Relaxed structures from a DFT study of Ir(cyclo[CH2CHCHCHCHCH])(EtCp) adsorbed on Ir(211)

They can include metastable forms and reference structures, such as a clean host or a free molecule. Learned potentials proposed many of the starting structures, and made any amorphous part.

A slab (C13H16Ir121), relaxed in rev-vdW-DF2 with the first 60 atoms held:
150
Lattice="13.643 0 0 -2.7286 13.3674 0 0 0 25" pbc="T T F"
Ir 6.822 0 6
Ir -0.273 1.337 6
Ir 6.276 2.674 6
Ir -0.819 4.01 6
Ir 5.73 5.347 6
Ir -1.364 6.684 6
Ir 5.184 8.02 6
Ir -1.91 9.357 6
Ir 4.639 10.694 6
Ir -2.456 12.031 6
Ir 2.183 0.446 6.788
Ir 8.732 1.782 6.788
Ir 1.637 3.119 6.788
Ir 8.186 4.456 6.788
Ir 1.091 5.792 6.788
Ir 7.64 7.129 6.788
Ir 0.546 8.466 6.788
Ir 7.094 9.803 6.788
Ir 0 11.139 6.788
Ir 6.549 12.476 6.788
Ir 11.187 0.891 7.575
Ir 4.093 2.228 7.575
Ir 10.642 3.565 7.575
Ir 3.547 4.901 7.575
Ir 10.096 6.238 7.575
Ir 3.002 7.575 7.575
Ir 9.55 8.912 7.575
Ir 2.456 10.248 7.575
Ir 9.004 11.585 7.575
Ir 1.91 12.922 7.575
Ir 0 0 8.363
Ir 6.549 1.337 8.363
Ir -0.546 2.674 8.363
Ir 6.003 4.01 8.363
Ir -1.091 5.347 8.363
Ir 5.457 6.684 8.363
Ir -1.637 8.02 8.363
Ir 4.912 9.357 8.363
Ir -2.183 10.694 8.363
Ir 4.366 12.031 8.363
Ir 9.004 0.446 9.151
Ir 1.91 1.782 9.151
Ir 8.459 3.119 9.151
Ir 1.364 4.456 9.151
Ir 7.913 5.792 9.151
Ir 0.819 7.129 9.151
Ir 7.367 8.466 9.151
Ir 0.273 9.803 9.151
Ir 6.822 11.139 9.151
Ir -0.273 12.476 9.151
Ir 4.366 0.891 9.938
Ir 10.914 2.228 9.938
Ir 3.82 3.565 9.938
Ir 10.369 4.901 9.938
Ir 3.274 6.238 9.938
Ir 9.823 7.575 9.938
Ir 2.729 8.912 9.938
Ir 9.277 10.248 9.938
Ir 2.183 11.585 9.938
Ir 8.732 12.922 9.938
Ir 13.358 1.332 10.721
Ir 6.247 2.672 10.708
Ir 12.795 4.002 10.728
Ir 5.7 5.347 10.712
Ir 12.251 6.677 10.72
Ir 5.157 8.012 10.711
Ir 11.709 9.357 10.723
Ir 4.611 10.687 10.714
Ir 11.161 12.026 10.729
Ir 4.063 13.359 10.723
Ir 7.607 7.125 11.445
Ir 2.166 0.436 11.464
Ir 8.7 1.776 11.453
Ir 1.609 3.105 11.46
Ir 8.153 4.449 11.45
Ir 1.053 5.781 11.454
Ir 0.508 8.463 11.457
Ir 7.061 9.799 11.452
Ir -0.023 11.141 11.463
Ir 6.526 12.474 11.455
Ir 11.201 0.894 12.299
Ir 4.093 2.214 12.277
Ir 10.658 3.539 12.308
Ir 3.547 4.89 12.26
Ir 10.105 6.221 12.267
Ir 2.997 7.581 12.257
Ir 9.558 8.927 12.259
Ir 2.447 10.266 12.288
Ir 9.012 11.613 12.303
Ir 1.91 12.91 12.306
Ir 0.011 0.011 13.143
Ir 6.528 1.375 13.105
Ir -0.545 2.665 13.135
Ir 5.986 4.018 13.124
Ir -1.089 5.336 13.144
Ir 5.444 6.686 13.134
Ir 11.992 8.013 13.139
Ir 4.896 9.352 13.126
Ir 4.369 12.002 13.113
Ir -2.173 10.707 13.163
Ir 8.931 0.441 13.741
Ir 1.918 1.777 13.793
Ir 8.407 3.173 13.756
Ir 1.343 4.447 13.783
Ir 7.869 5.806 13.771
Ir 0.786 7.116 13.778
Ir 7.334 8.449 13.774
Ir 0.25 9.782 13.774
Ir 6.798 11.073 13.765
Ir -0.283 12.487 13.789
Ir 3.724 3.572 14.508
Ir 10.258 4.931 14.509
Ir 3.166 6.213 14.495
Ir 9.711 7.565 14.494
Ir 2.632 8.843 14.495
Ir 9.181 10.186 14.505
Ir 4.373 0.905 14.622
Ir 10.721 2.196 14.598
Ir 8.544 12.876 14.586
Ir 2.131 11.534 14.657
Ir 6.996 0.015 15.364
C 8.954 0.457 16.514
C 9.653 1.823 16.506
H 8.025 3.229 16.465
C 7.389 12.844 16.456
H 10.239 4.628 16.559
C 11.363 0.173 16.659
C 4.289 0.665 16.746
C 11.078 1.622 16.668
C 1.273 11.534 16.658
H -0.34 12.974 16.679
H 0.641 10.648 16.776
C 2.685 11.359 16.799
H 7.234 11.815 16.786
H 3.102 10.362 16.966
C 5.706 0.455 17.129
H 3.893 1.613 17.134
H 11.758 2.337 17.136
C 8.882 2.975 17.117
C 0.667 12.844 17.105
H 9.522 13.119 17.135
C 3.522 12.498 17.191
H 8.49 0.355 17.515
C 9.676 4.225 17.452
H 6.219 1.264 17.66
H 9.027 5.039 17.798
H 4.368 12.287 17.852
H 8.436 2.593 18.059
H 10.455 4.039 18.206
H 0.545 12.801 18.211

A slab (C13H16Ir121), relaxed in rev-vdW-DF2 with the first 60 atoms held:
150
Lattice="13.643 0 0 -2.7286 13.3674 0 0 0 25" pbc="T T F"
Ir 6.822 0 6
Ir -0.273 1.337 6
Ir 6.276 2.674 6
Ir -0.819 4.01 6
Ir 5.73 5.347 6
Ir -1.364 6.684 6
Ir 5.184 8.02 6
Ir -1.91 9.357 6
Ir 4.639 10.694 6
Ir -2.456 12.031 6
Ir 2.183 0.446 6.788
Ir 8.732 1.782 6.788
Ir 1.637 3.119 6.788
Ir 8.186 4.456 6.788
Ir 1.091 5.792 6.788
Ir 7.64 7.129 6.788
Ir 0.546 8.466 6.788
Ir 7.094 9.803 6.788
Ir 0 11.139 6.788
Ir 6.549 12.476 6.788
Ir 11.187 0.891 7.575
Ir 4.093 2.228 7.575
Ir 10.642 3.565 7.575
Ir 3.547 4.901 7.575
Ir 10.096 6.238 7.575
Ir 3.002 7.575 7.575
Ir 9.55 8.912 7.575
Ir 2.456 10.248 7.575
Ir 9.004 11.585 7.575
Ir 1.91 12.922 7.575
Ir 0 0 8.363
Ir 6.549 1.337 8.363
Ir -0.546 2.674 8.363
Ir 6.003 4.01 8.363
Ir -1.091 5.347 8.363
Ir 5.457 6.684 8.363
Ir -1.637 8.02 8.363
Ir 4.912 9.357 8.363
Ir -2.183 10.694 8.363
Ir 4.366 12.031 8.363
Ir 9.004 0.446 9.151
Ir 1.91 1.782 9.151
Ir 8.459 3.119 9.151
Ir 1.364 4.456 9.151
Ir 7.913 5.792 9.151
Ir 0.819 7.129 9.151
Ir 7.367 8.466 9.151
Ir 0.273 9.803 9.151
Ir 6.822 11.139 9.151
Ir -0.273 12.476 9.151
Ir 4.366 0.891 9.938
Ir 10.914 2.228 9.938
Ir 3.82 3.565 9.938
Ir 10.369 4.901 9.938
Ir 3.274 6.238 9.938
Ir 9.823 7.575 9.938
Ir 2.729 8.912 9.938
Ir 9.277 10.248 9.938
Ir 2.183 11.585 9.938
Ir 8.732 12.922 9.938
Ir 6.79 -0.001 10.711
Ir 13.344 1.331 10.719
Ir 6.247 2.666 10.712
Ir 12.8 4.008 10.72
Ir 5.7 5.342 10.72
Ir 12.252 6.678 10.724
Ir 5.156 8.018 10.719
Ir 11.718 9.352 10.719
Ir 4.609 10.689 10.716
Ir 11.158 12.024 10.723
Ir 8.696 1.776 11.447
Ir 2.146 0.436 11.452
Ir 1.602 3.115 11.455
Ir 8.151 4.451 11.454
Ir 1.067 5.79 11.458
Ir 7.615 7.128 11.459
Ir 0.527 8.456 11.459
Ir 7.073 9.801 11.451
Ir -0.027 11.128 11.455
Ir 6.513 12.469 11.451
Ir 11.195 0.882 12.253
Ir 4.092 2.237 12.262
Ir 10.645 3.579 12.255
Ir 3.538 4.926 12.297
Ir 10.102 6.267 12.296
Ir 2.997 7.573 12.292
Ir 9.554 8.909 12.299
Ir 2.465 10.218 12.305
Ir 9.023 11.565 12.296
Ir 1.911 12.911 12.264
Ir 6.537 1.335 13.136
Ir 13.082 2.666 13.139
Ir 5.989 4.004 13.127
Ir 5.469 6.649 13.128
Ir -1.627 8.033 13.137
Ir 4.92 9.4 13.108
Ir 11.451 10.691 13.129
Ir 4.352 12.031 13.119
Ir 10.91 13.357 13.146
Ir -1.087 5.353 13.153
Ir 8.966 0.455 13.775
Ir 1.876 1.771 13.778
Ir 8.429 3.095 13.776
Ir 1.338 4.43 13.771
Ir 7.907 5.73 13.775
Ir 0.784 7.122 13.759
Ir 7.322 8.416 13.767
Ir 0.258 9.81 13.77
Ir 6.787 11.204 13.76
Ir -0.301 12.474 13.781
Ir 4.253 0.87 14.496
Ir 10.81 2.205 14.494
Ir 3.715 3.507 14.507
Ir 10.282 4.827 14.495
Ir 2.072 11.598 14.515
Ir 8.62 12.949 14.502
Ir 9.725 7.513 14.593
Ir 9.089 10.214 14.575
Ir 3.211 6.197 14.655
Ir 2.662 8.926 14.687
Ir 5.253 8.07 15.287
H -0.23 8.396 16.333
C 7.963 9.845 16.448
C 2.158 6.646 16.521
C 1.884 8.118 16.598
C 9.99 8.378 16.622
C 6.998 8.69 16.61
C 9.389 9.713 16.647
H 1.364 5.919 16.705
H 7.118 6.495 16.722
C 9.135 7.23 16.659
H 7.533 10.811 16.729
C 3.54 6.416 16.842
H 0.748 10.732 16.759
H 11.048 8.292 16.886
C 3.146 8.749 16.898
H 9.584 6.297 17.016
C 7.681 7.384 17.056
C 4.199 7.721 17.088
C 0.535 8.587 17.108
H 9.949 10.524 17.121
H 3.933 5.483 17.247
H 3.236 9.75 17.322
H 6.312 9.042 17.398
C 0.467 10.039 17.57
H -0.557 10.298 17.876
H 4.86 7.81 17.957
H 0.277 7.925 17.958
H 7.66 7.349 18.166
H 1.132 10.224 18.427

A slab (C13H16Ir121), relaxed in rev-vdW-DF2 with the first 60 atoms held:
150
Lattice="13.643 0 0 -2.7286 13.3674 0 0 0 25" pbc="T T F"
Ir 6.822 0 6
Ir -0.273 1.337 6
Ir 6.276 2.674 6
Ir -0.819 4.01 6
Ir 5.73 5.347 6
Ir -1.364 6.684 6
Ir 5.184 8.02 6
Ir -1.91 9.357 6
Ir 4.639 10.694 6
Ir -2.456 12.031 6
Ir 2.183 0.446 6.788
Ir 8.732 1.782 6.788
Ir 1.637 3.119 6.788
Ir 8.186 4.456 6.788
Ir 1.091 5.792 6.788
Ir 7.64 7.129 6.788
Ir 0.546 8.466 6.788
Ir 7.094 9.803 6.788
Ir 0 11.139 6.788
Ir 6.549 12.476 6.788
Ir 11.187 0.891 7.575
Ir 4.093 2.228 7.575
Ir 10.642 3.565 7.575
Ir 3.547 4.901 7.575
Ir 10.096 6.238 7.575
Ir 3.002 7.575 7.575
Ir 9.55 8.912 7.575
Ir 2.456 10.248 7.575
Ir 9.004 11.585 7.575
Ir 1.91 12.922 7.575
Ir 0 0 8.363
Ir 6.549 1.337 8.363
Ir -0.546 2.674 8.363
Ir 6.003 4.01 8.363
Ir -1.091 5.347 8.363
Ir 5.457 6.684 8.363
Ir -1.637 8.02 8.363
Ir 4.912 9.357 8.363
Ir -2.183 10.694 8.363
Ir 4.366 12.031 8.363
Ir 9.004 0.446 9.151
Ir 1.91 1.782 9.151
Ir 8.459 3.119 9.151
Ir 1.364 4.456 9.151
Ir 7.913 5.792 9.151
Ir 0.819 7.129 9.151
Ir 7.367 8.466 9.151
Ir 0.273 9.803 9.151
Ir 6.822 11.139 9.151
Ir -0.273 12.476 9.151
Ir 4.366 0.891 9.938
Ir 10.914 2.228 9.938
Ir 3.82 3.565 9.938
Ir 10.369 4.901 9.938
Ir 3.274 6.238 9.938
Ir 9.823 7.575 9.938
Ir 2.729 8.912 9.938
Ir 9.277 10.248 9.938
Ir 2.183 11.585 9.938
Ir 8.732 12.922 9.938
Ir 13.345 1.328 10.71
Ir 6.25 2.675 10.724
Ir 12.805 3.996 10.7
Ir 5.705 5.348 10.729
Ir 12.252 6.677 10.724
Ir 5.172 8.017 10.716
Ir 11.706 9.349 10.722
Ir 4.613 10.689 10.722
Ir 11.159 12.021 10.718
Ir 4.067 13.365 10.719
Ir 2.149 0.444 11.45
Ir 8.698 1.788 11.462
Ir 1.607 3.112 11.46
Ir 8.159 4.459 11.467
Ir 1.069 5.781 11.47
Ir 7.617 7.124 11.466
Ir 0.512 8.445 11.473
Ir 7.062 9.795 11.455
Ir -0.035 11.132 11.454
Ir 6.51 12.473 11.457
Ir 11.184 0.9 12.26
Ir 4.094 2.257 12.275
Ir 10.638 3.588 12.28
Ir 3.546 4.913 12.297
Ir 10.089 6.251 12.28
Ir 3.015 7.56 12.275
Ir 9.554 8.886 12.294
Ir 2.461 10.243 12.261
Ir 9.009 11.576 12.267
Ir 1.915 12.941 12.258
Ir 6.537 1.345 13.142
Ir 13.081 2.656 13.111
Ir 5.998 4.017 13.14
Ir 12.535 5.308 13.055
Ir 5.457 6.684 13.147
Ir 4.899 9.353 13.139
Ir 11.459 10.684 13.134
Ir 4.356 12.038 13.14
Ir 10.904 13.357 13.133
Ir 11.997 8.027 13.201
Ir 8.976 0.454 13.782
Ir 1.884 1.747 13.762
Ir 8.457 3.131 13.793
Ir 1.32 4.418 13.807
Ir 7.901 5.778 13.777
Ir 0.779 7.159 13.786
Ir 7.325 8.482 13.777
Ir 0.246 9.838 13.789
Ir 6.787 11.145 13.778
Ir -0.299 12.474 13.778
Ir 4.264 0.866 14.504
Ir 10.826 2.195 14.509
Ir 2.621 8.945 14.492
Ir 9.158 10.269 14.498
Ir 2.083 11.585 14.498
Ir 8.617 12.91 14.497
Ir 3.676 3.529 14.596
Ir 10.385 4.908 14.625
Ir 3.125 6.271 14.599
Ir 9.728 7.602 14.643
Ir -1.137 6.485 15.414
C 1.06 4.272 15.913
H 0.364 3.455 16.139
H 5.873 5.031 16.23
C 2.51 4.046 16.334
C 0.641 5.653 16.404
C 1.986 6.367 16.471
C 3.051 5.401 16.642
H 8.067 6.482 16.565
C 9.144 6.671 16.56
C 10.015 5.487 16.705
C 9.61 8.01 16.767
H 2.052 7.347 16.952
H 8.835 8.755 16.978
H 11.42 9.165 17.016
H 2.705 3.234 17.052
H 9.529 4.591 17.111
C 5.479 4.795 17.232
C 11.377 5.753 17.188
H 5.261 3.716 17.256
C 11.864 7.086 17.375
C 10.935 8.269 17.438
H 0.283 5.569 17.453
C 4.24 5.635 17.538
H 4.496 6.708 17.507
H 11.916 4.905 17.618
H 6.27 4.989 17.973
H -0.882 7.193 17.996
H 10.738 8.506 18.506
H 3.906 5.426 18.574

A slab (C13H16Ir121), relaxed in rev-vdW-DF2 with the first 60 atoms held:
150
Lattice="13.643 0 0 -2.7286 13.3674 0 0 0 25" pbc="T T F"
Ir 6.822 0 6
Ir -0.273 1.337 6
Ir 6.276 2.674 6
Ir -0.819 4.01 6
Ir 5.73 5.347 6
Ir -1.364 6.684 6
Ir 5.184 8.02 6
Ir -1.91 9.357 6
Ir 4.639 10.694 6
Ir -2.456 12.031 6
Ir 2.183 0.446 6.788
Ir 8.732 1.782 6.788
Ir 1.637 3.119 6.788
Ir 8.186 4.456 6.788
Ir 1.091 5.792 6.788
Ir 7.64 7.129 6.788
Ir 0.546 8.466 6.788
Ir 7.094 9.803 6.788
Ir 0 11.139 6.788
Ir 6.549 12.476 6.788
Ir 11.187 0.891 7.575
Ir 4.093 2.228 7.575
Ir 10.642 3.565 7.575
Ir 3.547 4.901 7.575
Ir 10.096 6.238 7.575
Ir 3.002 7.575 7.575
Ir 9.55 8.912 7.575
Ir 2.456 10.248 7.575
Ir 9.004 11.585 7.575
Ir 1.91 12.922 7.575
Ir 0 0 8.363
Ir 6.549 1.337 8.363
Ir -0.546 2.674 8.363
Ir 6.003 4.01 8.363
Ir -1.091 5.347 8.363
Ir 5.457 6.684 8.363
Ir -1.637 8.02 8.363
Ir 4.912 9.357 8.363
Ir -2.183 10.694 8.363
Ir 4.366 12.031 8.363
Ir 9.004 0.446 9.151
Ir 1.91 1.782 9.151
Ir 8.459 3.119 9.151
Ir 1.364 4.456 9.151
Ir 7.913 5.792 9.151
Ir 0.819 7.129 9.151
Ir 7.367 8.466 9.151
Ir 0.273 9.803 9.151
Ir 6.822 11.139 9.151
Ir -0.273 12.476 9.151
Ir 4.366 0.891 9.938
Ir 10.914 2.228 9.938
Ir 3.82 3.565 9.938
Ir 10.369 4.901 9.938
Ir 3.274 6.238 9.938
Ir 9.823 7.575 9.938
Ir 2.729 8.912 9.938
Ir 9.277 10.248 9.938
Ir 2.183 11.585 9.938
Ir 8.732 12.922 9.938
Ir 13.342 1.33 10.713
Ir 6.251 2.671 10.719
Ir 12.8 4.002 10.714
Ir 5.703 5.341 10.722
Ir 12.251 6.679 10.732
Ir 5.172 8.016 10.713
Ir 11.704 9.351 10.723
Ir 4.608 10.689 10.723
Ir 11.158 12.025 10.716
Ir 4.066 13.362 10.72
Ir 2.147 0.438 11.449
Ir 8.696 1.781 11.459
Ir 1.604 3.113 11.453
Ir 8.16 4.454 11.461
Ir 1.065 5.796 11.466
Ir 7.617 7.122 11.461
Ir 0.519 8.456 11.467
Ir 7.063 9.794 11.458
Ir -0.033 11.129 11.452
Ir 6.51 12.47 11.453
Ir 11.186 0.902 12.259
Ir 4.096 2.241 12.258
Ir 10.635 3.585 12.281
Ir 3.549 4.929 12.291
Ir 10.091 6.245 12.283
Ir 3.013 7.579 12.282
Ir 9.559 8.887 12.299
Ir 2.464 10.225 12.292
Ir 9.007 11.577 12.263
Ir 1.919 12.914 12.258
Ir 6.537 1.333 13.136
Ir 13.088 2.664 13.129
Ir 12.552 5.321 13.134
Ir 5.457 6.696 13.132
Ir 4.898 9.352 13.127
Ir 11.45 10.692 13.131
Ir 4.358 12.024 13.145
Ir 10.904 13.364 13.133
Ir 6.009 4.014 13.151
Ir -1.635 8.042 13.153
Ir 8.975 0.445 13.779
Ir 1.882 1.763 13.776
Ir 8.448 3.118 13.783
Ir 1.348 4.408 13.775
Ir 7.886 5.771 13.762
Ir 0.774 7.094 13.789
Ir 7.341 8.482 13.774
Ir 0.236 9.849 13.775
Ir 6.791 11.146 13.78
Ir -0.308 12.481 13.776
Ir 4.261 0.868 14.498
Ir 10.818 2.182 14.507
Ir 3.729 3.495 14.494
Ir 9.162 10.27 14.503
Ir 2.068 11.602 14.503
Ir 8.618 12.908 14.497
Ir 10.372 4.899 14.599
Ir 3.194 6.171 14.558
Ir 2.584 8.9 14.554
Ir 9.702 7.587 14.663
Ir -1.232 6.647 15.463
H 6.655 8.443 16.196
H 6.945 5.954 16.256
H 1.182 4.649 16.528
C 3.003 7.529 16.542
C 1.877 8.457 16.524
C 9.761 5.351 16.595
C 2.798 6.094 16.626
C 8.974 6.63 16.558
C 9.882 7.716 16.826
C 0.531 7.924 16.782
H 3.977 7.933 16.818
H 9.27 4.463 17.008
C 7.519 6.585 16.964
H 2.041 9.419 17.027
C 1.447 5.564 17.092
H 3.64 5.551 17.077
C 11.107 5.711 17.076
C 0.297 6.552 17.081
H -0.199 8.671 17.099
C 11.197 7.151 17.18
C 6.821 7.922 17.159
H 9.567 8.687 17.211
H 11.728 4.993 17.609
H 5.84 7.768 17.629
H 7.396 8.599 17.808
H 7.508 6.03 17.924
H -0.369 6.372 17.927
H 11.815 7.67 17.915
H 1.565 5.228 18.142
